Relaxed structures: Pnma NiSi(111) on Pnma SrIn2O4(100)

2 cells of NiSi(111) on 2 of SrIn2O4(100), with [01-1] along [010]; the film is strained by +1.2% and −1.8% in the plane and +0.4% along its normal. The learned potential PET-MAD placed the film on the substrate, for up to three pairs of terminations. DFT then relaxed up to 6 Å on each side of the interface, with the rest of the substrate held and the rest of the film rigid, and the same atoms of each slab alone.

The interface (32 In, 40 Ni, 64 O, 40 Si and 16 Sr atoms), relaxed in r2SCAN+rVV10:
192
Lattice="-6.5497 0 0 -3.2748 -11.516 0 0 0 44.8" pbc="T T F"
O -7.368 -3.679 6.662
O -4.093 -3.679 6.662
Sr -5.731 -2.122 6.868
Sr -2.456 -2.122 6.868
Sr -7.365 -7.626 7.159
Sr -4.09 -7.626 7.159
O -9.006 -9.464 7.394
O -5.731 -9.464 7.394
O -5.731 -6.112 8.123
O -2.457 -6.112 8.123
O -4.094 -0.879 8.447
O -0.819 -0.879 8.447
In -7.37 -4.549 8.522
In -4.095 -4.549 8.522
In -7.368 -10.269 8.644
In -4.093 -10.269 8.644
O -5.732 -3.303 9.251
O -2.457 -3.303 9.251
O -7.368 -8.276 9.62
O -4.094 -8.276 9.62
In -5.731 -1.299 10.007
In -2.456 -1.299 10.007
O -9.005 -10.693 10.13
O -5.731 -10.693 10.13
In -5.731 -6.986 10.166
In -2.456 -6.986 10.166
O -7.369 -5.534 10.507
O -4.094 -5.534 10.507
O -4.093 -1.894 11.378
O -0.819 -1.894 11.378
Sr -5.731 -4.001 11.739
Sr -2.456 -4.001 11.739
Sr -7.368 -9.759 11.853
Sr -4.093 -9.759 11.853
O -5.731 -7.683 12.221
O -2.456 -7.683 12.221
O -9.006 -11.275 13.06
O -5.731 -11.275 13.06
O -7.368 -4.897 13.46
O -4.093 -4.897 13.46
In -4.093 -1.224 13.455
In -0.819 -1.224 13.455
In -7.368 -7.039 13.566
In -4.093 -7.039 13.566
O -5.731 -2.503 14.033
O -2.456 -2.503 14.033
O -7.368 -9.013 14.474
O -4.093 -9.013 14.474
In -5.731 -4.477 14.941
In -2.456 -4.477 14.941
O -5.731 -6.619 15.047
O -2.456 -6.619 15.047
In -9.006 -10.292 15.052
In -5.731 -10.292 15.052
O -4.093 -0.241 15.447
O -0.819 -0.241 15.447
O -7.368 -3.833 16.286
O -4.093 -3.833 16.286
Sr -5.731 -1.757 16.654
Sr -2.456 -1.757 16.654
Sr -7.368 -7.515 16.768
Sr -4.093 -7.515 16.768
O -9.006 -9.591 17.135
O -5.731 -9.591 17.135
O -5.731 -5.999 17.974
O -2.456 -5.999 17.974
In -7.368 -4.534 18.37
In -4.093 -4.534 18.37
O -4.093 -0.861 18.374
O -0.819 -0.861 18.374
In -7.368 -10.235 18.481
In -4.093 -10.235 18.481
O -5.731 -3.255 18.948
O -2.456 -3.255 18.948
O -7.368 -8.261 19.388
O -4.093 -8.261 19.388
In -5.731 -1.281 19.855
In -2.456 -1.281 19.855
O -9.006 -10.655 19.962
O -5.731 -10.655 19.962
In -5.731 -6.982 19.966
In -2.456 -6.982 19.966
O -7.364 -5.522 20.361
O -4.095 -5.522 20.357
O -4.096 -1.922 21.138
O -0.813 -1.948 21.122
Sr -2.456 -4.058 21.539
Sr -7.372 -9.733 21.648
Sr -5.723 -4.062 21.57
Sr -4.094 -9.719 21.653
O -2.454 -7.555 22.11
O -5.723 -7.545 22.127
O -9.005 -11.293 22.895
O -5.726 -11.278 22.917
In -0.814 -1.267 23.163
In -4.086 -1.25 23.215
In -7.359 -7.059 23.532
In -4.08 -7.054 23.549
O -7.365 -4.922 23.501
O -4.059 -4.941 23.494
O -5.71 -2.571 23.54
O -2.458 -2.556 23.48
O -7.383 -9.109 24.042
O -4.11 -9.093 24.067
In -9.024 -10.281 24.816
In -5.759 -10.201 24.808
In -2.425 -4.207 24.798
In -5.698 -4.204 24.869
O -2.409 -6.816 25.079
O -5.75 -6.533 25.105
O -0.755 -0.569 25.193
O -4.096 -0.359 25.26
Si -0.776 -1.44 26.597
Si -2.352 -7.368 26.657
Si -5.751 -6.833 26.769
Si -4.069 -1.051 26.786
Ni -2.653 -2.831 26.943
Ni -4.359 -8.572 27.038
Si -3.997 -4.562 27.199
Ni -5.468 -2.877 27.172
Si -5.558 -10.343 27.388
Si -9.045 -9.882 27.378
Ni -7.059 -8.656 27.387
Si -7.375 -4.132 27.411
Ni -7.536 -6.278 28.113
Ni -3.803 -6.486 28.228
Ni -5.929 -0.572 28.17
Ni -2.147 -0.793 28.344
Si -4.073 -8.76 29.216
Si -2.415 -3.042 29.179
Ni -4.403 -4.229 29.435
Ni -6.048 -9.973 29.536
Si -5.707 -2.397 29.531
Si -4.082 -0.393 29.547
Si -7.347 -8.102 29.569
Si -5.694 -6.152 29.553
Ni -8.685 -10.044 29.701
Ni -7.055 -4.329 29.744
Si -4.075 -11.286 29.912
Si -2.455 -5.557 29.865
Ni -2.747 -7.724 30.717
Ni -1.106 -1.971 30.682
Ni -3.789 -2.204 30.946
Ni -5.432 -7.947 30.973
Si -5.694 -10.192 31.725
Si -4.064 -4.425 31.687
Ni -7.652 -11.371 31.896
Ni -6.014 -5.613 31.896
Si -8.989 -9.556 32.037
Si -7.351 -3.798 32.037
Si -7.376 -7.51 32.091
Si -5.739 -1.752 32.091
Ni -3.801 -11.452 32.232
Ni -2.163 -5.695 32.232
Si -4.104 -6.896 32.443
Si -2.466 -1.138 32.443
Ni -4.388 -9.102 33.157
Ni -2.75 -3.345 33.157
Ni -7.093 -9.342 33.416
Ni -5.456 -3.584 33.416
Si -5.702 -5.776 34.189
Si -4.065 -0.018 34.189
Ni -7.665 -6.972 34.376
Ni -6.028 -1.214 34.376
Si -9.047 -8.858 34.54
Si -7.409 -3.1 34.54
Si -4.09 -10.918 34.555
Si -2.452 -5.16 34.555
Ni -3.831 -7.055 34.743
Ni -2.193 -1.297 34.743
Si -5.763 -8.29 34.867
Si -4.126 -2.532 34.867
Ni -6.018 -10.481 35.725
Ni -4.38 -4.723 35.725
Ni -8.698 -10.648 35.852
Ni -7.061 -4.89 35.852
Si -7.277 -7.143 36.655
Si -5.64 -1.385 36.655
Ni -2.684 -8.354 36.779
Ni -1.047 -2.596 36.779
Ni -5.325 -8.316 37.049
Ni -3.687 -2.558 37.049
Si -4.071 -10.165 37.078
Si -2.434 -4.407 37.078
Si -3.895 -6.517 37.164
Si -2.258 -0.759 37.164
Si -7.334 -9.48 37.438
Si -5.697 -3.722 37.438
Ni -5.869 -5.88 37.81
Ni -4.232 -0.122 37.81
Ni -1.97 -6.203 38.204
Ni -0.333 -0.445 38.204

The strained slab of Pnma NiSi(111) alone (40 Ni and 40 Si atoms), relaxed in r2SCAN+rVV10:
80
Lattice="-6.5497 0 0 -3.2748 -11.516 0 0 0 25.6" pbc="T T F"
Si -2.491 -7.585 7.054
Si -0.853 -1.827 7.054
Si -5.896 -10.461 7.313
Ni -4.477 -8.678 7.331
Si -5.643 -6.731 7.28
Si -4.258 -4.703 7.313
Ni -2.84 -2.92 7.331
Si -4.006 -0.973 7.28
Si -9.034 -9.95 7.646
Ni -7.085 -8.605 7.577
Si -7.397 -4.192 7.646
Ni -5.447 -2.847 7.577
Ni -7.614 -6.304 8.434
Ni -5.977 -0.546 8.434
Ni -3.757 -6.546 8.728
Ni -2.119 -0.788 8.728
Si -4.021 -8.765 9.491
Si -2.383 -3.007 9.491
Ni -5.989 -9.959 9.684
Ni -4.352 -4.201 9.685
Si -7.34 -8.143 9.806
Si -5.717 -6.123 9.837
Si -5.703 -2.385 9.806
Si -4.079 -0.365 9.837
Ni -8.677 -10.066 10.04
Ni -7.04 -4.308 10.04
Si -4.073 -11.255 10.195
Si -2.435 -5.497 10.195
Ni -2.726 -7.697 10.999
Ni -1.089 -1.939 10.999
Ni -5.412 -7.926 11.226
Ni -3.774 -2.168 11.226
Si -5.69 -10.144 11.948
Si -4.053 -4.386 11.948
Ni -7.636 -11.341 12.176
Ni -5.999 -5.583 12.176
Si -8.973 -9.526 12.316
Si -7.336 -3.768 12.316
Si -7.36 -7.48 12.37
Si -5.723 -1.722 12.37
Ni -3.785 -11.422 12.511
Ni -2.147 -5.665 12.511
Si -4.088 -6.866 12.722
Si -2.451 -1.108 12.722
Ni -4.372 -9.072 13.437
Ni -2.735 -3.315 13.437
Ni -7.077 -9.312 13.695
Ni -5.44 -3.554 13.695
Si -7.324 -11.504 14.469
Si -5.686 -5.746 14.469
Ni -7.65 -6.942 14.656
Ni -6.012 -1.184 14.656
Si -4.074 -10.888 14.835
Si -9.031 -8.828 14.819
Si -2.437 -5.13 14.835
Si -7.394 -3.07 14.819
Ni -3.815 -7.025 15.022
Ni -2.178 -1.267 15.022
Si -5.747 -8.26 15.146
Si -4.11 -2.502 15.146
Ni -6.002 -10.451 16.004
Ni -4.365 -4.693 16.004
Ni -8.683 -10.618 16.131
Ni -7.045 -4.86 16.131
Si -7.261 -7.113 16.934
Si -5.624 -1.355 16.934
Ni -2.669 -8.324 17.059
Ni -1.031 -2.566 17.059
Ni -5.309 -8.286 17.329
Ni -3.672 -2.528 17.329
Si -4.056 -10.135 17.358
Si -3.88 -6.487 17.443
Si -2.418 -4.377 17.358
Si -2.242 -0.729 17.443
Si -7.318 -9.45 17.718
Si -5.681 -3.692 17.718
Ni -5.854 -5.85 18.09
Ni -4.216 -0.092 18.09
Ni -1.954 -6.173 18.484
Ni -0.317 -0.415 18.484

The interface (32 In, 40 Ni, 64 O, 40 Si and 16 Sr atoms), relaxed in r2SCAN+rVV10:
192
Lattice="-6.5497 0 0 -3.2748 -11.516 0 0 0 44.8" pbc="T T F"
O -7.368 -3.679 6.835
O -4.093 -3.679 6.835
Sr -5.731 -2.122 7.041
Sr -2.456 -2.122 7.041
Sr -7.365 -7.626 7.332
Sr -4.09 -7.626 7.332
O -9.006 -9.464 7.567
O -5.731 -9.464 7.567
O -5.731 -6.112 8.296
O -2.457 -6.112 8.296
O -4.094 -0.879 8.62
O -0.819 -0.879 8.62
In -7.37 -4.549 8.695
In -4.095 -4.549 8.695
In -7.368 -10.269 8.817
In -4.093 -10.269 8.817
O -5.732 -3.303 9.424
O -2.457 -3.303 9.424
O -7.368 -8.276 9.793
O -4.094 -8.276 9.793
In -5.731 -1.299 10.18
In -2.456 -1.299 10.18
O -9.005 -10.693 10.303
O -5.731 -10.693 10.303
In -5.731 -6.986 10.339
In -2.456 -6.986 10.339
O -7.369 -5.534 10.68
O -4.094 -5.534 10.68
O -4.093 -1.894 11.551
O -0.819 -1.894 11.551
Sr -5.731 -4.001 11.912
Sr -2.456 -4.001 11.912
Sr -7.368 -9.759 12.026
Sr -4.093 -9.759 12.026
O -5.731 -7.683 12.394
O -2.456 -7.683 12.394
O -9.006 -11.275 13.233
O -5.731 -11.275 13.233
O -7.368 -4.897 13.633
O -4.093 -4.897 13.633
In -4.093 -1.224 13.628
In -0.819 -1.224 13.628
In -7.368 -7.039 13.739
In -4.093 -7.039 13.739
O -5.731 -2.503 14.206
O -2.456 -2.503 14.206
O -7.368 -9.013 14.646
O -4.093 -9.013 14.646
In -5.731 -4.477 15.114
In -2.456 -4.477 15.114
In -9.006 -10.292 15.225
In -5.731 -10.292 15.225
O -5.731 -6.619 15.22
O -2.456 -6.619 15.22
O -4.093 -0.241 15.62
O -0.819 -0.241 15.62
O -7.368 -3.833 16.459
O -4.093 -3.833 16.459
Sr -5.731 -1.757 16.827
Sr -2.456 -1.757 16.827
Sr -7.368 -7.515 16.941
Sr -4.093 -7.515 16.941
O -9.006 -9.591 17.308
O -5.731 -9.591 17.308
O -5.731 -5.999 18.147
O -2.456 -5.999 18.147
In -7.368 -4.534 18.543
In -4.093 -4.534 18.543
O -4.093 -0.861 18.547
O -0.819 -0.861 18.547
In -7.368 -10.235 18.654
In -4.093 -10.235 18.654
O -5.731 -3.255 19.121
O -2.456 -3.255 19.121
O -7.368 -8.261 19.561
O -4.093 -8.261 19.561
In -5.731 -1.281 20.028
In -2.456 -1.281 20.028
O -9.006 -10.655 20.135
O -5.731 -10.655 20.135
In -5.731 -6.982 20.139
In -2.456 -6.982 20.139
O -7.368 -5.523 20.523
O -4.095 -5.52 20.53
O -4.084 -1.915 21.319
O -0.826 -1.918 21.317
Sr -5.733 -4.056 21.694
Sr -2.461 -4.048 21.742
Sr -7.369 -9.751 21.812
Sr -4.076 -9.72 21.84
O -5.71 -7.571 22.301
O -2.465 -7.559 22.266
O -8.996 -11.277 23.132
O -5.706 -11.279 23.113
In -4.074 -1.255 23.39
In -0.823 -1.229 23.384
O -7.41 -4.965 23.56
O -5.736 -2.529 23.634
In -7.366 -7.066 23.673
In -4.076 -7.051 23.715
O -4.149 -4.914 23.672
O -2.443 -2.576 23.762
O -7.374 -9.099 24.167
O -4.03 -9.103 24.257
In -5.896 -4.128 24.923
In -5.734 -10.189 24.988
In -2.5 -4.297 25.016
In -8.941 -10.204 25.061
O -2.418 -6.739 25.204
O -5.646 -6.657 25.344
O -4.059 -0.499 25.408
O -0.77 -0.48 25.499
Ni -7.053 -2.397 26.577
Ni -5.477 -8.221 26.66
Si -2.277 -6.684 26.907
Si -5.52 -5.965 26.947
Si -3.967 -0.832 27.052
Si -0.71 -0.134 27.141
Ni -7.537 -4.753 27.248
Si -7.495 -8.67 27.396
Si -2.537 -2.851 27.416
Ni -6.005 -10.457 27.548
Ni -3.624 -4.781 27.496
Ni -8.648 -10.503 27.674
Si -5.512 -3.492 27.725
Si -3.976 -9.261 27.848
Ni -4.079 -7.066 28.416
Ni -5.768 -1.319 28.482
Ni -6.825 -6.851 28.637
Ni -1.971 -1.101 28.744
Si -7.139 -4.673 29.48
Si -5.479 -10.418 29.667
Ni -7.432 -9.209 29.687
Ni -2.545 -3.451 29.689
Si -3.869 -5.277 29.829
Si -8.778 -11.047 29.913
Si -2.205 -7.258 29.861
Si -3.896 -1.532 29.914
Ni -5.239 -3.344 30.043
Ni -3.555 -9.075 30.082
Si -5.517 -7.852 30.201
Si -0.632 -2.146 30.235
Ni -5.816 -5.676 31.018
Ni -4.168 -11.47 31.079
Ni -6.886 -11.215 31.31
Ni -1.966 -5.45 31.266
Si -7.166 -8.998 32.008
Si -2.253 -3.24 32.008
Ni -2.558 -7.798 32.219
Ni -4.195 -2.04 32.219
Si -3.895 -9.612 32.36
Si -3.919 -5.9 32.414
Si -5.532 -3.854 32.36
Si -5.557 -0.142 32.414
Ni -5.256 -7.716 32.555
Ni -6.893 -1.958 32.555
Si -7.197 -6.515 32.766
Si -2.284 -0.757 32.766
Ni -5.846 -10.069 33.484
Ni -7.484 -4.311 33.484
Ni -8.545 -9.831 33.738
Ni -3.633 -4.073 33.738
Si -2.247 -7.631 34.508
Si -3.885 -1.873 34.508
Ni -4.206 -6.437 34.69
Ni -5.844 -0.679 34.69
Si -3.95 -10.309 34.862
Si -5.534 -8.247 34.865
Si -5.588 -4.552 34.862
Si -7.171 -2.489 34.865
Ni -6.917 -6.352 35.072
Ni -2.005 -0.594 35.072
Si -7.237 -10.905 35.209
Si -2.325 -5.147 35.209
Ni -7.469 -8.716 35.983
Ni -2.557 -2.958 35.983
Ni -3.608 -8.518 36.186
Ni -5.245 -2.76 36.186
Si -3.88 -6.355 37.045
Si -5.517 -0.597 37.045
Ni -4.105 -10.797 37.126
Ni -5.742 -5.039 37.126
Ni -6.718 -10.913 37.363
Si -5.542 -8.972 37.374
Ni -1.805 -5.155 37.363
Si -7.18 -3.214 37.374
Si -6.787 -6.939 37.531
Si -1.875 -1.181 37.531
Si -8.711 -9.746 37.701
Si -3.799 -3.988 37.701
Ni -2.274 -7.557 37.996
Ni -3.912 -1.799 37.996

The strained slab of Pnma NiSi(111) alone (40 Ni and 40 Si atoms), relaxed in r2SCAN+rVV10:
80
Lattice="-6.5497 0 0 -3.2748 -11.516 0 0 0 25.6" pbc="T T F"
Ni -5.494 -7.974 7.14
Ni -7.131 -2.216 7.14
Si -5.59 -5.784 7.415
Si -0.678 -0.026 7.415
Si -7.514 -8.632 7.662
Si -2.602 -2.874 7.662
Ni -5.952 -10.398 7.811
Si -2.23 -6.574 7.772
Ni -7.59 -4.64 7.811
Si -3.868 -0.816 7.772
Ni -8.572 -10.515 8.055
Si -3.899 -9.2 8.113
Ni -3.66 -4.757 8.055
Si -5.537 -3.442 8.113
Ni -4.159 -7.032 8.97
Ni -5.796 -1.274 8.97
Ni -6.845 -6.823 9.155
Ni -1.933 -1.065 9.155
Si -5.478 -10.398 9.963
Si -7.115 -4.64 9.963
Ni -7.424 -9.18 10.108
Ni -2.512 -3.422 10.108
Si -8.76 -10.987 10.302
Si -2.234 -7.274 10.306
Si -3.848 -5.229 10.302
Si -3.871 -1.516 10.306
Ni -3.577 -9.084 10.478
Ni -5.215 -3.326 10.478
Si -5.54 -7.906 10.662
Si -0.627 -2.148 10.662
Ni -4.161 -11.454 11.443
Ni -5.798 -5.696 11.443
Ni -6.854 -11.221 11.698
Ni -1.942 -5.463 11.698
Si -7.14 -9.009 12.418
Si -2.227 -3.251 12.418
Ni -2.532 -7.809 12.63
Ni -4.169 -2.051 12.63
Si -3.869 -9.624 12.77
Si -3.893 -5.912 12.824
Si -5.506 -3.866 12.77
Si -5.531 -0.154 12.824
Ni -5.23 -7.728 12.965
Ni -6.867 -1.97 12.965
Si -7.171 -6.526 13.176
Si -2.258 -0.768 13.176
Ni -5.821 -10.08 13.894
Ni -7.458 -4.322 13.894
Ni -8.519 -9.842 14.148
Ni -3.607 -4.085 14.148
Si -2.221 -7.642 14.918
Si -3.858 -1.884 14.918
Ni -4.18 -6.449 15.1
Ni -5.818 -0.691 15.1
Si -3.924 -10.321 15.272
Si -5.508 -8.258 15.276
Si -5.562 -4.563 15.272
Si -7.145 -2.5 15.276
Ni -6.891 -6.363 15.482
Ni -1.979 -0.605 15.482
Si -7.211 -10.916 15.62
Si -2.299 -5.158 15.62
Ni -7.443 -8.728 16.393
Ni -2.531 -2.97 16.393
Ni -3.582 -8.529 16.596
Ni -5.219 -2.771 16.596
Ni -4.079 -10.809 17.536
Si -3.854 -6.366 17.455
Ni -5.716 -5.051 17.536
Si -5.491 -0.608 17.455
Ni -6.692 -10.924 17.773
Si -5.516 -8.983 17.785
Ni -1.779 -5.166 17.773
Si -7.154 -3.225 17.785
Si -6.761 -6.95 17.941
Si -1.849 -1.192 17.941
Si -8.685 -9.757 18.111
Si -3.773 -3.999 18.111
Ni -2.248 -7.569 18.406
Ni -3.886 -1.811 18.406

The interface (32 In, 40 Ni, 64 O, 40 Si and 16 Sr atoms), relaxed in r2SCAN+rVV10:
192
Lattice="-6.5497 0 0 -3.2748 -11.516 0 0 0 44.8" pbc="T T F"
O -7.368 -3.679 6.923
O -4.093 -3.679 6.923
Sr -5.731 -2.122 7.129
Sr -2.456 -2.122 7.129
Sr -7.365 -7.626 7.42
Sr -4.09 -7.626 7.42
O -9.006 -9.464 7.655
O -5.731 -9.464 7.655
O -5.731 -6.112 8.384
O -2.457 -6.112 8.384
O -4.094 -0.879 8.708
O -0.819 -0.879 8.708
In -7.37 -4.549 8.783
In -4.095 -4.549 8.783
In -7.368 -10.269 8.905
In -4.093 -10.269 8.905
O -5.732 -3.303 9.512
O -2.457 -3.303 9.512
O -7.368 -8.276 9.881
O -4.094 -8.276 9.881
In -5.731 -1.299 10.268
In -2.456 -1.299 10.268
O -9.005 -10.693 10.391
O -5.731 -10.693 10.391
In -5.731 -6.986 10.427
In -2.456 -6.986 10.427
O -7.369 -5.534 10.768
O -4.094 -5.534 10.768
O -4.093 -1.894 11.639
O -0.819 -1.894 11.639
Sr -5.731 -4.001 12
Sr -2.456 -4.001 12
Sr -7.368 -9.759 12.114
Sr -4.093 -9.759 12.114
O -5.731 -7.683 12.482
O -2.456 -7.683 12.482
O -9.006 -11.275 13.321
O -5.731 -11.275 13.321
O -7.368 -4.897 13.72
O -4.093 -4.897 13.72
In -4.093 -1.224 13.716
In -0.819 -1.224 13.716
In -7.368 -7.039 13.827
In -4.093 -7.039 13.827
O -5.731 -2.503 14.294
O -2.456 -2.503 14.294
O -7.368 -9.013 14.735
O -4.093 -9.013 14.735
In -5.731 -4.477 15.202
In -2.456 -4.477 15.202
In -9.006 -10.292 15.313
In -5.731 -10.292 15.313
O -5.731 -6.619 15.308
O -2.456 -6.619 15.308
O -4.093 -0.241 15.708
O -0.819 -0.241 15.708
O -7.368 -3.833 16.547
O -4.093 -3.833 16.547
Sr -5.731 -1.757 16.915
Sr -2.456 -1.757 16.915
Sr -7.368 -7.515 17.029
Sr -4.093 -7.515 17.029
O -9.006 -9.591 17.396
O -5.731 -9.591 17.396
O -5.731 -5.999 18.235
O -2.456 -5.999 18.235
In -7.368 -4.534 18.631
In -4.093 -4.534 18.631
O -4.093 -0.861 18.635
O -0.819 -0.861 18.635
In -7.368 -10.235 18.742
In -4.093 -10.235 18.742
O -5.731 -3.255 19.209
O -2.456 -3.255 19.209
O -7.368 -8.261 19.649
O -4.093 -8.261 19.649
In -5.731 -1.281 20.116
In -2.456 -1.281 20.116
O -9.006 -10.655 20.223
O -5.731 -10.655 20.223
In -5.731 -6.982 20.227
In -2.456 -6.982 20.227
O -7.376 -5.503 20.632
O -4.091 -5.503 20.622
O -4.091 -1.894 21.473
O -0.827 -1.895 21.466
Sr -5.732 -4.009 21.841
Sr -2.463 -3.996 21.819
Sr -7.371 -9.776 21.931
Sr -4.102 -9.771 21.886
O -2.468 -7.681 22.27
O -5.751 -7.645 22.266
O -9.024 -11.278 23.32
O -5.768 -11.342 23.258
In -7.385 -7.018 23.6
O -7.367 -4.85 23.62
O -4.101 -4.884 23.602
In -4.117 -1.249 23.593
In -0.812 -1.245 23.562
In -4.142 -7.056 23.666
O -5.735 -2.553 23.972
O -2.455 -2.511 24.143
O -4.178 -9.115 24.212
O -7.312 -9.05 24.355
O -2.477 -6.768 24.977
O -5.789 -6.632 25.035
In -2.46 -4.49 25.009
In -5.715 -10.194 25.135
In -9.05 -9.947 25.114
In -5.704 -4.39 25.123
O -1.074 -0.416 25.682
O -4.189 -0.216 25.721
Ni -6.218 -7.795 26.457
Ni -1.548 -2.215 26.473
Ni -2.421 -7.504 26.736
Ni -4.167 -1.928 26.814
Si -7.563 -11.146 27.32
Si -1.017 -0.205 27.393
Si -2.801 -5.393 27.451
Ni -2.943 -9.94 27.643
Ni -4.778 -4.251 27.624
Si -6.154 -2.409 27.622
Si -4.339 -8.123 27.67
Ni -5.675 -9.921 27.841
Si -6.029 -6.094 27.831
Ni -7.404 -4.253 27.822
Si -7.608 -8.67 28.085
Si -2.794 -2.99 28.153
Ni -2.931 -0.741 28.767
Ni -7.98 -6.498 28.912
Ni -5.707 -0.574 28.91
Ni -4.107 -6.316 29.105
Si -9.25 -9.881 29.866
Si -4.349 -4.088 29.88
Ni -4.65 -8.661 30.012
Ni -6.278 -2.868 29.991
Si -5.987 -10.47 30.162
Si -7.64 -4.648 30.177
Si -1.065 -0.958 30.185
Si -6.037 -6.744 30.284
Ni -7.346 -8.562 30.392
Ni -2.445 -2.741 30.413
Si -4.387 -1.542 30.512
Si -2.767 -7.384 30.604
Ni -3.034 -5.151 31.347
Ni -7.939 -10.903 31.353
Ni -4.099 -10.666 31.596
Ni -5.736 -4.892 31.612
Si -4.388 -8.449 32.327
Si -6.026 -2.691 32.327
Ni -6.33 -7.249 32.538
Ni -1.417 -1.491 32.538
Si -6.054 -11.109 32.733
Si -7.667 -9.063 32.679
Si -7.691 -5.351 32.733
Si -2.755 -3.305 32.679
Ni -2.478 -7.167 32.874
Ni -4.116 -1.409 32.874
Si -4.419 -5.966 33.085
Si -6.056 -0.208 33.085
Ni -3.066 -9.513 33.822
Ni -4.704 -3.755 33.822
Ni -5.76 -9.283 34.048
Ni -7.397 -3.525 34.048
Si -6.039 -7.086 34.834
Si -1.127 -1.328 34.834
Ni -7.983 -5.893 34.98
Ni -3.071 -0.135 34.98
Si -7.702 -9.744 35.223
Si -2.751 -7.694 35.197
Si -2.789 -3.986 35.223
Si -4.388 -1.936 35.197
Ni -4.142 -5.789 35.375
Ni -5.78 -0.031 35.375
Si -4.469 -10.369 35.538
Si -6.107 -4.611 35.538
Ni -4.71 -8.144 36.289
Ni -6.347 -2.386 36.289
Ni -7.401 -7.913 36.594
Ni -2.489 -2.155 36.594
Si -7.675 -5.796 37.355
Si -2.763 -0.038 37.355
Ni -7.939 -10.206 37.486
Ni -3.026 -4.448 37.486
Ni -4.003 -10.304 37.715
Si -2.822 -8.346 37.747
Si -4.174 -6.34 37.748
Ni -5.641 -4.546 37.715
Si -4.459 -2.588 37.747
Si -5.812 -0.582 37.748
Si -5.974 -9.175 37.931
Si -1.062 -3.417 37.931

The strained slab of Pnma NiSi(111) alone (40 Ni and 40 Si atoms), relaxed in r2SCAN+rVV10:
80
Lattice="-6.5497 0 0 -3.2748 -11.516 0 0 0 25.6" pbc="T T F"
Ni -6.554 -7.837 7.149
Ni -1.642 -2.079 7.15
Ni -2.575 -7.477 7.516
Ni -4.212 -1.719 7.516
Si -7.674 -11.053 7.805
Si -2.762 -5.295 7.805
Si -4.577 -8.124 8.101
Si -6.215 -2.366 8.101
Si -6.055 -5.998 8.193
Si -1.142 -0.24 8.193
Ni -3.145 -9.918 8.26
Ni -4.783 -4.16 8.26
Ni -5.787 -9.952 8.518
Ni -7.424 -4.194 8.518
Si -7.76 -8.763 8.708
Si -2.848 -3.005 8.708
Ni -7.967 -6.488 9.437
Ni -3.055 -0.73 9.437
Ni -4.101 -6.321 9.547
Ni -5.738 -0.562 9.547
Si -9.298 -9.899 10.442
Si -4.386 -4.141 10.442
Ni -4.665 -8.643 10.559
Ni -6.303 -2.885 10.559
Si -6.029 -6.738 10.747
Si -1.117 -0.98 10.747
Si -6.013 -10.446 10.754
Si -7.651 -4.688 10.754
Ni -7.381 -8.544 10.962
Ni -2.468 -2.786 10.962
Si -2.8 -7.364 11.112
Si -4.437 -1.606 11.112
Ni -7.962 -10.931 11.904
Ni -3.05 -5.173 11.904
Ni -4.114 -10.694 12.163
Ni -5.752 -4.936 12.163
Si -4.396 -8.483 12.878
Si -6.033 -2.725 12.878
Ni -6.337 -7.282 13.09
Ni -1.425 -1.524 13.09
Si -7.674 -9.097 13.23
Si -2.762 -3.339 13.23
Si -6.061 -11.143 13.285
Si -7.699 -5.385 13.285
Ni -2.486 -7.201 13.425
Ni -4.123 -1.443 13.425
Si -4.427 -6 13.636
Si -6.064 -0.242 13.636
Ni -3.074 -9.546 14.373
Ni -4.711 -3.788 14.373
Ni -5.767 -9.316 14.599
Ni -7.404 -3.558 14.599
Si -6.047 -7.119 15.386
Si -1.134 -1.361 15.386
Ni -7.991 -5.927 15.531
Ni -3.078 -0.169 15.531
Si -2.758 -7.728 15.748
Si -4.396 -1.97 15.748
Si -7.709 -9.777 15.774
Si -2.797 -4.019 15.774
Ni -4.15 -5.823 15.926
Ni -5.787 -0.065 15.926
Si -4.477 -10.403 16.089
Si -6.114 -4.645 16.089
Ni -4.717 -8.177 16.84
Ni -6.355 -2.419 16.84
Ni -7.409 -7.947 17.145
Ni -2.496 -2.189 17.145
Si -7.683 -5.829 17.906
Si -2.77 -0.071 17.906
Ni -7.946 -10.239 18.037
Ni -3.034 -4.481 18.037
Ni -4.011 -10.338 18.267
Si -2.829 -8.379 18.298
Si -4.182 -6.373 18.299
Ni -5.648 -4.58 18.267
Si -4.467 -2.621 18.298
Si -5.819 -0.615 18.299
Si -5.982 -9.209 18.482
Si -1.07 -3.451 18.482
